Relaxed surfaces of Hf2ZrGaN (Cmcm)

Miller indices refer to the conventional cell with roughly a = 3.3 Å, b = 11.2 Å, c = 8.9 Å. A slab's termination, or an adsorbate's site, needn't be the most stable one. Unless it was free, the lattice is the bulk crystal's, which may come from another functional.

A (130) slab (8 Ga, 16 Hf, 8 N and 8 Zr atoms), relaxed in RPBE:
40
Lattice="7.628 0 0 0 8.8983 0 0 0 23.8219" pbc="T T F"
Ga 2.034 6.674 7.512
Hf 7.446 4.844 7.933
Zr 4.865 6.674 7.868
Hf 7.446 8.503 7.933
N 5.322 0.01 8.108
N 5.322 4.439 8.108
Ga 0.955 2.225 8.158
Hf 3.177 0.452 8.509
Hf 3.177 3.997 8.509
Zr 5.772 2.225 8.61
Ga 7.564 6.674 9.995
Zr 2.764 6.674 10.329
Hf 5.347 4.846 10.409
Hf 5.347 8.501 10.409
N 3.115 0.026 10.692
N 3.115 4.423 10.692
Hf 0.904 0.46 10.841
Hf 0.904 3.99 10.841
Zr 3.584 2.225 11.091
Ga 6.37 2.225 11.303
Ga 5.216 6.674 12.519
Zr 0.374 6.674 12.731
Hf 3.053 4.909 12.981
Hf 3.053 8.439 12.981
N 0.843 4.475 13.13
N 0.843 8.872 13.13
Hf 6.238 0.397 13.413
Hf 6.238 4.052 13.413
Zr 1.194 2.225 13.493
Ga 4.022 2.225 13.827
Zr 5.813 6.674 15.212
Hf 0.78 4.901 15.313
Hf 0.78 8.446 15.313
N 6.264 4.459 15.714
Ga 3.003 6.674 15.664
N 6.264 8.888 15.714
Hf 4.139 0.395 15.889
Hf 4.139 4.054 15.889
Zr 6.721 2.225 15.953
Ga 1.924 2.225 16.31

A (130) slab with O added as an adsorbate (8 Ga, 16 Hf, 8 N, 1 O and 8 Zr atoms), relaxed in RPBE with the first 20 atoms held:
41
Lattice="7.628 0 0 0 8.8983 0 0 0 23.8219" pbc="T T F"
Ga 2.034 6.674 6.262
Zr 4.865 6.674 6.618
Hf 7.446 4.844 6.683
Hf 7.446 8.503 6.683
N 5.322 0.01 6.858
Ga 0.955 2.225 6.908
N 5.322 4.439 6.858
Hf 3.177 0.452 7.259
Hf 3.177 3.997 7.259
Zr 5.772 2.225 7.36
Ga 7.564 6.674 8.745
Zr 2.764 6.674 9.079
Hf 5.347 4.846 9.159
Hf 5.347 8.501 9.159
N 3.115 0.026 9.442
N 3.115 4.423 9.442
Hf 0.904 0.46 9.591
Hf 0.904 3.99 9.591
Zr 3.584 2.225 9.841
Ga 6.37 2.225 10.053
Ga 5.219 6.674 11.292
Zr 0.383 6.674 11.482
Hf 3.053 4.908 11.705
Hf 3.053 8.439 11.706
N 0.841 4.477 11.877
N 0.841 8.87 11.877
Hf 6.234 0.402 12.173
Zr 1.167 2.225 12.161
Hf 6.234 4.047 12.173
Ga 3.996 2.225 12.598
Zr 5.815 6.674 13.974
Hf 0.822 4.891 14.058
Hf 0.822 8.457 14.058
N 6.313 4.471 14.429
N 6.313 8.876 14.429
Ga 3.027 6.674 14.499
Zr 6.763 2.225 14.734
Hf 4.221 0.502 14.79
Hf 4.221 3.947 14.79
Ga 1.867 2.225 14.917
O 4.925 2.225 15.8

A (130) slab with O added as an adsorbate (8 Ga, 16 Hf, 8 N, 1 O and 8 Zr atoms), relaxed in RPBE with the first 20 atoms held:
41
Lattice="7.628 0 0 0 8.8983 0 0 0 23.8219" pbc="T T F"
Ga 2.034 6.674 6.262
Zr 4.865 6.674 6.618
Hf 7.446 4.844 6.683
Hf 7.446 8.503 6.683
N 5.322 0.01 6.858
Ga 0.955 2.225 6.908
N 5.322 4.439 6.858
Hf 3.177 0.452 7.259
Hf 3.177 3.997 7.259
Zr 5.772 2.225 7.36
Ga 7.564 6.674 8.745
Zr 2.764 6.674 9.079
Hf 5.347 4.846 9.159
Hf 5.347 8.501 9.159
N 3.115 0.026 9.442
N 3.115 4.423 9.442
Hf 0.904 0.46 9.591
Hf 0.904 3.99 9.591
Zr 3.584 2.225 9.841
Ga 6.37 2.225 10.053
Ga 5.23 6.674 11.308
Zr 0.392 6.674 11.479
Hf 3.044 4.891 11.716
Hf 3.044 8.457 11.716
N 0.854 4.467 11.913
N 0.854 8.881 11.913
Hf 6.27 0.398 12.171
Hf 6.27 4.051 12.171
Zr 1.211 2.225 12.269
Ga 4.04 2.224 12.545
Zr 5.92 6.674 14.066
Hf 0.792 4.956 14.159
Ga 3.162 6.674 14.151
Hf 0.792 8.391 14.159
N 6.218 0.078 14.432
N 6.217 4.37 14.432
Hf 4.112 0.411 14.613
Hf 4.111 4.038 14.613
Zr 6.724 2.224 14.724
Ga 1.922 2.224 15.081
O 0.142 6.673 15.156
